Relaxed structures: Os on InGaP2(110)

The contact is strained to fit the semiconductor's face, in one or more orientations, and the learned potential PET-MAD chose the terminations. DFT then relaxed each cell, with the semiconductor's middle held.

A periodic cell with two interfaces (Ga24In22Os86P45), relaxed in r2SCAN:
177
Lattice="4.002 5.7136 0 -8.0041 5.7136 0 4.5229 -0.9217 47.4923" pbc="T T T"
In -2.001 2.857 0
In 2.001 2.857 0
P -4.002 4.406 0
P 0 4.406 0
In -2.001 8.57 0
P -4.002 10.119 0
Ga -4.002 5.714 2.001
Ga 0 5.714 2.001
Ga 4.002 5.714 2.001
P -6.003 7.021 2.001
P -2.001 7.021 2.001
P 2.001 7.021 2.001
In -2.001 2.857 4.002
In 2.001 2.857 4.002
P -4.002 4.406 4.002
P 0 4.406 4.002
In -2.001 8.57 4.002
P -4.002 10.119 4.002
Ga -4.002 5.714 6.003
Ga 0 5.714 6.003
Ga 4.002 5.714 6.003
P -6.003 7.021 6.003
P -2.001 7.021 6.003
P 2.001 7.021 6.003
In -2.012 2.831 8.024
In 1.991 2.824 8.027
P -3.993 4.404 7.999
P -0.009 4.377 7.978
In -1.993 8.565 8.012
P -4.012 10.09 7.99
Ga -3.969 5.713 9.978
Ga -0.029 5.661 9.959
Ga 3.964 5.671 9.971
P -6.025 6.942 10.016
P -1.987 7.019 10.032
P 1.969 6.961 10.02
P -0.008 4.335 11.912
P 3.945 4.324 11.932
P -3.947 4.395 11.942
In 1.977 2.731 12.031
In -1.973 8.61 12.006
In -1.976 2.725 12.066
In -0.944 5.544 13.92
Ga 3.641 4.9 14.179
Ga -3.886 5.186 14.151
P -1.274 1.649 14.353
P 2.178 1.934 14.447
P -1.388 8.169 14.481
Os 0.447 1.77 15.992
Os -2.058 2.783 16.246
Os 2.76 3.312 16.221
Ga 0.197 4.326 16.242
Os -2.452 5.377 16.242
Os 2.316 5.894 16.227
Os -4.896 6.409 16.184
Os -0.221 6.922 16.208
Os -0.58 9.502 16.214
Os 4.879 4.879 16.282
Os -2.781 8 16.306
Os 3.899 6.089 18.336
Os 1.326 7.101 18.343
Os 2.062 1.919 18.365
Os -0.48 2.95 18.393
Os 4.246 3.485 18.412
Os -3.018 3.992 18.388
Os 1.708 4.492 18.431
Os -5.566 5.032 18.365
Os -0.857 5.546 18.417
Os -3.394 6.59 18.393
Os -1.208 8.133 18.399
Os 0.507 1.741 20.546
Os 0.128 4.344 20.546
Os 2.328 5.904 20.544
Os -4.968 6.426 20.529
Os -0.588 9.533 20.529
Os -2.048 2.781 20.553
Os 2.684 3.296 20.567
Os 4.864 4.868 20.571
Os -2.416 5.377 20.563
Os -0.227 6.94 20.563
Os -2.769 7.977 20.565
Os 2.069 1.91 22.747
Os -0.483 2.952 22.749
Os 4.248 3.469 22.743
Os -3.027 3.987 22.748
Os 1.703 4.51 22.735
Os 3.886 6.07 22.75
Os 1.335 7.105 22.72
Os -1.569 10.744 22.735
Os -0.843 5.552 22.752
Os -3.398 6.586 22.752
Os -1.205 8.144 22.759
Os 3.045 0.708 24.921
Os 0.506 1.745 24.915
Os -2.046 2.779 24.918
Os 2.678 3.302 24.933
Os 0.141 4.344 24.912
Os 4.866 4.861 24.924
Os -2.406 5.377 24.918
Os 2.316 5.897 24.916
Os -0.225 6.94 24.948
Os -2.774 7.975 24.921
Os -0.591 9.535 24.923
Os 2.073 1.909 27.133
Os -0.473 2.956 27.108
Os 4.258 3.468 27.102
Os -3.02 3.993 27.105
Os 1.697 4.518 27.135
Os 6.43 5.032 27.106
Os -0.848 5.548 27.128
Os 3.886 6.064 27.117
Os -3.388 6.582 27.115
Os 1.341 7.105 27.108
Os -1.212 8.151 27.125
Os 1.969 8.52 29.236
Os -0.572 9.558 29.237
Os 3.047 0.705 29.292
Os 0.499 1.738 29.275
Os 2.682 3.314 29.272
Os 0.132 4.336 29.296
Os 4.876 4.841 29.301
Os -2.422 5.365 29.29
Os 2.318 5.914 29.283
Os -0.221 6.95 29.303
Os -2.778 7.955 29.311
Os 2.024 1.93 31.402
Os -0.443 2.923 31.404
Os 4.212 3.428 31.383
Os 1.359 7.14 31.399
Os -1.212 8.15 31.389
Os 1.722 4.532 31.461
Os 6.399 4.995 31.465
Os -0.818 5.54 31.489
Os 3.908 6.06 31.466
Os -3.348 6.592 31.627
Ga -3.025 3.959 31.67
P 2.913 0.789 33.209
P -1.674 6.809 33.247
P 2.327 6.123 33.26
Ga 0.229 4.223 33.491
Ga 4.851 4.525 33.498
P 0.556 9.369 35.327
In 2.576 1.964 35.477
In 2.333 7.608 35.484
P 0.448 3.347 35.61
P 4.555 3.566 35.591
In -1.364 7.8 35.602
Ga -3.446 4.699 37.423
P 2.579 0.39 37.467
Ga 0.499 4.769 37.542
P -1.478 6.086 37.468
P 2.491 6.068 37.489
Ga 4.544 4.87 37.556
In 2.543 1.936 39.473
P 0.516 3.456 39.518
P 4.542 3.495 39.501
In -1.464 7.639 39.473
In 2.495 7.643 39.477
P 0.52 9.212 39.497
P 2.522 0.386 41.489
Ga -3.481 4.792 41.489
Ga 0.521 4.792 41.489
Ga 4.523 4.792 41.489
P -1.48 6.1 41.489
P 2.522 6.1 41.489
In 2.522 1.935 43.49
P 0.521 3.484 43.49
P 4.523 3.484 43.49
In -1.48 7.649 43.49
In 2.522 7.649 43.49
P 0.521 9.198 43.49
Ga -3.481 4.792 45.491
Ga 0.521 4.792 45.491
Ga 4.523 4.792 45.491
P -1.48 6.1 45.491
P 2.522 6.1 45.491
P 6.524 6.1 45.491

A periodic cell with two interfaces (Ga32In28Os105P61), relaxed in r2SCAN:
226
Lattice="-8.0041 0 0 -4.002 -11.4271 0 -2.6838 -0.2196 45.5039" pbc="T T T"
In -10.005 -8.57 0
In -6.003 -8.57 0
P -8.004 -7.021 0
P -4.002 -7.021 0
In -6.003 -2.857 0
In -2.001 -2.857 0
P -8.004 -1.308 0
P -4.002 -1.308 0
Ga -12.006 -11.427 2.001
Ga -8.004 -11.427 2.001
P -10.005 -10.119 2.001
P -6.003 -10.119 2.001
Ga -8.004 -5.714 2.001
Ga -4.002 -5.714 2.001
P -6.003 -4.406 2.001
P -2.001 -4.406 2.001
In -10.005 -8.57 4.002
In -6.003 -8.57 4.002
P -8.004 -7.021 4.002
P -4.002 -7.021 4.002
In -6.003 -2.857 4.002
In -2.001 -2.857 4.002
P -8.004 -1.308 4.002
P -4.002 -1.308 4.002
Ga -12.006 -11.427 6.003
Ga -8.004 -11.427 6.003
P -10.005 -10.119 6.003
P -6.003 -10.119 6.003
Ga -8.004 -5.714 6.003
Ga -4.002 -5.714 6.003
P -6.003 -4.406 6.003
P -2.001 -4.406 6.003
In -10.008 -8.559 7.988
In -6.001 -8.592 8.043
P -8 -7.037 7.989
P -4.01 -7.037 7.981
In -6.009 -2.863 8.023
In -2.009 -2.892 8.029
P -8.022 -1.326 7.986
P -3.995 -1.322 7.987
Ga -12.019 -11.407 9.945
Ga -7.969 -11.371 9.923
P -10.002 -10.152 9.947
Ga -8.03 -5.772 10.005
Ga -4.029 -5.776 9.993
P -10.033 -4.466 10.04
P -6.024 -4.489 9.986
P -5.99 -10.072 10.104
P -4.027 -1.294 11.842
In -10.035 -8.612 11.91
In -2.004 -2.805 11.939
P -7.926 -1.386 11.853
P -8.037 -7.058 12.01
P -4.066 -7.115 11.965
In -5.928 -2.962 11.953
In -6.067 -8.685 12.327
Ga -4.422 -0.646 14.039
Ga -3.534 -6.363 14.103
Ga -8.644 -6.25 14.145
Ga -7.781 -0.701 14.052
P -10.129 -9.424 14.334
P -9.909 -3.525 14.341
P -6.125 -10.354 14.352
P -5.242 -3.555 14.362
Os -10.133 -11.256 15.763
Os -3.524 -4.39 15.766
Os -12.826 -11.244 16.183
Os -7.448 -11.238 16.193
Os -11.473 -8.928 16.178
Os -8.809 -8.936 16.195
Os -6.14 -8.914 16.197
Os -10.142 -6.653 16.211
Os -4.845 -6.686 16.241
Os -8.781 -4.394 16.167
Os -7.484 -2.089 16.213
Os -4.822 -2.095 16.178
Os -2.141 -2.111 16.194
Os -7.441 -6.684 16.257
Os -6.165 -4.419 16.252
Os -11.468 -10.48 18.309
Os -8.818 -10.48 18.313
Os -6.138 -10.461 18.33
Os -10.143 -8.207 18.308
Os -8.813 -5.91 18.35
Os -3.486 -5.894 18.337
Os -10.157 -3.63 18.326
Os -7.48 -3.623 18.335
Os -4.802 -3.63 18.34
Os -8.804 -1.34 18.323
Os -6.146 -1.328 18.332
Os -3.482 -1.349 18.339
Os -7.478 -8.195 18.391
Os -4.808 -8.188 18.383
Os -6.132 -5.917 18.408
Os -12.804 -11.241 20.52
Os -10.143 -11.245 20.485
Os -7.473 -11.241 20.504
Os -11.473 -8.967 20.518
Os -8.812 -8.97 20.528
Os -6.139 -8.963 20.525
Os -10.145 -6.677 20.529
Os -7.483 -6.673 20.532
Os -4.792 -6.679 20.543
Os -8.811 -4.385 20.518
Os -6.139 -4.378 20.537
Os -3.47 -4.386 20.501
Os -7.472 -2.103 20.522
Os -4.816 -2.103 20.526
Os -2.138 -2.104 20.519
Os -11.477 -10.48 22.729
Os -8.814 -10.481 22.717
Os -6.144 -10.481 22.723
Os -10.149 -8.198 22.716
Os -7.48 -8.199 22.732
Os -4.809 -8.198 22.746
Os -8.813 -5.904 22.718
Os -6.142 -5.906 22.721
Os -3.475 -5.907 22.741
Os -10.146 -3.621 22.735
Os -7.479 -3.622 22.724
Os -4.81 -3.622 22.722
Os -8.813 -1.334 22.712
Os -3.477 -1.336 22.709
Os -6.144 -1.333 22.755
Os -10.143 -11.243 24.931
Os -7.469 -11.243 24.95
Os -11.479 -8.969 24.935
Os -8.81 -8.964 24.932
Os -6.138 -8.97 24.933
Os -10.14 -6.674 24.935
Os -7.468 -6.674 24.917
Os -4.813 -6.681 24.939
Os -8.806 -4.381 24.94
Os -6.138 -4.39 24.941
Os -3.473 -4.384 24.912
Os -10.141 -2.103 24.915
Os -7.477 -2.11 24.928
Os -4.807 -2.104 24.927
Os -12.809 -11.243 24.965
Os -11.492 -10.482 27.139
Os -8.809 -10.472 27.122
Os -6.131 -10.49 27.134
Os -10.148 -8.204 27.076
Os -7.477 -8.195 27.084
Os -4.808 -8.207 27.14
Os -11.493 -5.91 27.089
Os -8.798 -5.909 27.079
Os -6.15 -5.891 27.128
Os -10.142 -3.628 27.104
Os -7.466 -3.64 27.121
Os -4.818 -3.625 27.111
Os -8.812 -1.333 27.104
Os -6.15 -1.345 27.108
Os -3.465 -1.339 27.117
Os -8.803 -8.952 29.236
Os -10.154 -6.695 29.209
Os -4.807 -6.658 29.241
Os -3.469 -4.382 29.218
Os -10.145 -2.091 29.219
Os -7.478 -2.087 29.244
Os -4.798 -2.106 29.246
Os -7.486 -11.253 29.29
Os -10.12 -11.24 29.263
Os -6.134 -8.953 29.255
Os -11.496 -8.948 29.277
Os -7.492 -6.702 29.265
Os -8.853 -4.389 29.311
Os -12.791 -11.276 29.731
Os -6.141 -4.382 29.694
P -8.782 -10.366 31.099
P -8.892 -6.006 31.056
P -7.771 -3.458 31.104
P -4.492 -3.523 31.088
P -12.866 -9.474 31.15
Ga -11.413 -7 31.352
Ga -6.152 -6.376 31.406
Ga -2.424 -0.79 31.409
Ga -7.07 -0.681 31.43
In -8.698 -8.896 33.259
P -6.708 -7.281 33.526
In -8.572 -3.08 33.527
In -4.651 -2.947 33.527
P -10.771 -7.433 33.574
P -2.575 -1.516 33.613
P -6.665 -1.407 33.623
In -12.801 -8.908 33.671
P -8.634 -10.286 35.449
P -4.703 -4.64 35.418
Ga -10.715 -5.965 35.455
Ga -6.702 -5.96 35.488
P -8.702 -4.674 35.457
Ga -10.625 -11.573 35.592
P -12.689 -10.405 35.628
Ga -2.685 -0.222 35.595
In -8.674 -8.78 37.482
In -12.683 -8.75 37.532
P -10.677 -7.223 37.493
P -6.684 -7.222 37.508
In -8.686 -3.096 37.469
In -4.692 -3.12 37.471
P -2.699 -1.568 37.536
P -6.673 -1.545 37.514
P -12.689 -10.339 39.501
P -8.687 -10.339 39.501
Ga -10.688 -5.933 39.501
Ga -6.686 -5.933 39.501
P -8.687 -4.625 39.501
P -4.685 -4.625 39.501
Ga -6.686 -0.22 39.501
Ga -2.684 -0.22 39.501
In -12.689 -8.79 41.502
In -8.687 -8.79 41.502
P -10.688 -7.241 41.502
P -6.686 -7.241 41.502
In -8.687 -3.076 41.502
In -4.685 -3.076 41.502
P -10.688 -1.527 41.502
P -6.686 -1.527 41.502
P -12.689 -10.339 43.503
P -8.687 -10.339 43.503
Ga -10.688 -5.933 43.503
Ga -6.686 -5.933 43.503
P -8.687 -4.625 43.503
P -4.685 -4.625 43.503
Ga -6.686 -0.22 43.503
Ga -2.684 -0.22 43.503

A periodic cell with two interfaces (Ga21In21Os86P43), relaxed in r2SCAN:
171
Lattice="4.002 5.7136 0 -8.0041 5.7136 0 -3.6535 0.9752 45.346" pbc="T T T"
In -2.001 2.857 0
In 2.001 2.857 0
P -4.002 4.406 0
P 0 4.406 0
In -2.001 8.57 0
P -4.002 10.119 0
Ga -8.004 5.714 2.001
Ga -4.002 5.714 2.001
Ga 0 5.714 2.001
P -6.003 7.021 2.001
P -2.001 7.021 2.001
P 2.001 7.021 2.001
In -2.001 2.857 4.002
P -4.002 4.406 4.002
P 0 4.406 4.002
In -6.003 8.57 4.002
In -2.001 8.57 4.002
P -4.002 10.119 4.002
P -2.001 1.308 6.003
Ga -8.004 5.714 6.003
Ga -4.002 5.714 6.003
Ga 0 5.714 6.003
P -6.003 7.021 6.003
P -2.001 7.021 6.003
In -2.006 2.946 7.917
P -4.046 9.985 7.922
P 0.016 4.419 8
P -3.994 4.497 8.041
In -1.953 8.587 8.02
In -6.074 8.447 8.131
P -1.922 1.196 9.737
Ga -0.049 5.859 9.893
Ga -7.996 5.447 9.954
Ga -3.955 5.923 9.998
P -6.137 6.939 10.209
P -1.942 7.277 10.163
In -1.904 2.535 11.763
P 0.322 5.005 12.114
P -4.389 9.729 12.082
P -3.563 4.97 12.165
In -1.679 8.28 12.733
In -6.684 7.468 12.8
Os -6.047 10.158 13.721
Os -3.259 3.338 13.925
Os -0.642 3.856 13.905
Os -5.03 5.393 13.938
Os -4.195 8.032 13.893
Os -1.163 1.236 14.019
Os -7.406 4.939 13.959
Os -2.414 5.89 13.968
Os 0.214 6.424 13.951
Os -4.593 9.506 16.014
Os -1.695 2.762 16.071
Os -3.53 4.85 16.065
Os -0.958 5.381 16.053
Os 1.611 5.87 16.058
Os -7.845 6.407 16.143
Os -5.342 6.957 16.079
Os -2.772 7.47 16.08
Os -0.275 7.978 16.11
Os -7.149 8.993 16.055
Os -6.056 4.315 16.161
Os -1.335 1.229 18.25
Os -3.147 3.305 18.231
Os -0.599 3.823 18.228
Os -4.969 5.399 18.241
Os -2.42 5.91 18.237
Os 0.131 6.425 18.231
Os -6.785 7.482 18.241
Os -6.052 10.05 18.218
Os -7.516 4.858 18.259
Os -4.239 7.981 18.262
Os -1.693 8.492 18.263
Os -1.693 2.78 20.43
Os -6.055 4.339 20.438
Os -3.507 4.851 20.427
Os -0.962 5.376 20.418
Os 1.585 5.883 20.426
Os -7.879 6.41 20.431
Os -5.328 6.928 20.44
Os -2.787 7.446 20.435
Os -0.236 7.97 20.449
Os -7.15 9.016 20.445
Os -4.609 9.525 20.414
Os -1.327 1.23 22.608
Os -3.147 3.311 22.609
Os -0.603 3.834 22.615
Os -7.513 4.866 22.623
Os -4.968 5.391 22.622
Os -2.423 5.908 22.641
Os 0.125 6.429 22.62
Os -6.782 7.467 22.601
Os -4.237 7.981 22.623
Os -1.693 8.506 22.588
Os -6.057 10.065 22.615
Os -4.244 2.251 24.81
Os -1.697 2.778 24.796
Os -6.048 4.319 24.801
Os -3.51 4.842 24.811
Os -0.966 5.381 24.788
Os 1.577 5.891 24.795
Os -7.877 6.409 24.792
Os -5.324 6.918 24.826
Os -2.783 7.454 24.819
Os -7.147 9.001 24.788
Os -4.596 9.506 24.798
Os -0.609 3.834 26.946
Os -7.493 4.867 26.941
Os -9.342 6.948 26.935
Os -3.163 3.284 26.983
Os -4.967 5.375 26.973
Os -2.42 5.902 26.987
Os 0.121 6.438 26.987
Os -6.771 7.466 26.956
Os -4.248 7.964 27.015
Os -1.682 8.497 27.005
Os -6.047 10.04 26.957
Os -7.876 6.376 29.023
Os -1.642 2.767 29.14
Os -3.501 4.845 29.124
Os -0.953 5.34 29.078
Os -2.786 7.392 29.127
Os -7.14 9 29.077
Os -4.624 9.527 29.074
Os -6.401 11.564 29.095
Os -6.081 4.31 29.161
Os -4.247 2.226 29.514
Os -5.356 6.951 29.526
P -2.858 3.517 30.917
P -9.239 6.919 30.898
P -5.769 8.73 30.941
P -1.914 8.549 30.998
Ga -6.852 5.763 31.222
Ga 0.193 6.075 31.215
Ga -3.729 6.25 31.285
In -1.77 3.761 33.272
In -5.616 9.597 33.316
In -5.548 3.69 33.42
P -7.507 5.282 33.422
P 0.274 5.283 33.402
P -3.675 5.452 33.478
Ga -7.605 6.704 35.326
P -9.671 7.921 35.27
P -5.651 8.052 35.326
Ga 0.346 6.605 35.385
Ga -3.68 6.741 35.422
P -1.615 7.926 35.417
In -1.661 3.782 37.294
P -7.646 5.401 37.329
In -5.65 3.845 37.357
P -3.643 5.376 37.357
In -5.643 9.558 37.356
P -7.664 11.055 37.374
Ga -7.656 6.689 39.343
Ga -3.654 6.689 39.343
Ga 0.348 6.689 39.343
P -9.657 7.997 39.343
P -5.655 7.997 39.343
P -1.653 7.997 39.343
In -5.655 3.832 41.344
In -1.653 3.832 41.344
P -7.656 5.381 41.344
P -3.654 5.381 41.344
In -5.655 9.546 41.344
P -7.656 11.095 41.344
Ga -7.656 6.689 43.345
Ga -3.654 6.689 43.345
Ga 0.348 6.689 43.345
P -9.657 7.997 43.345
P -5.655 7.997 43.345
P -1.653 7.997 43.345
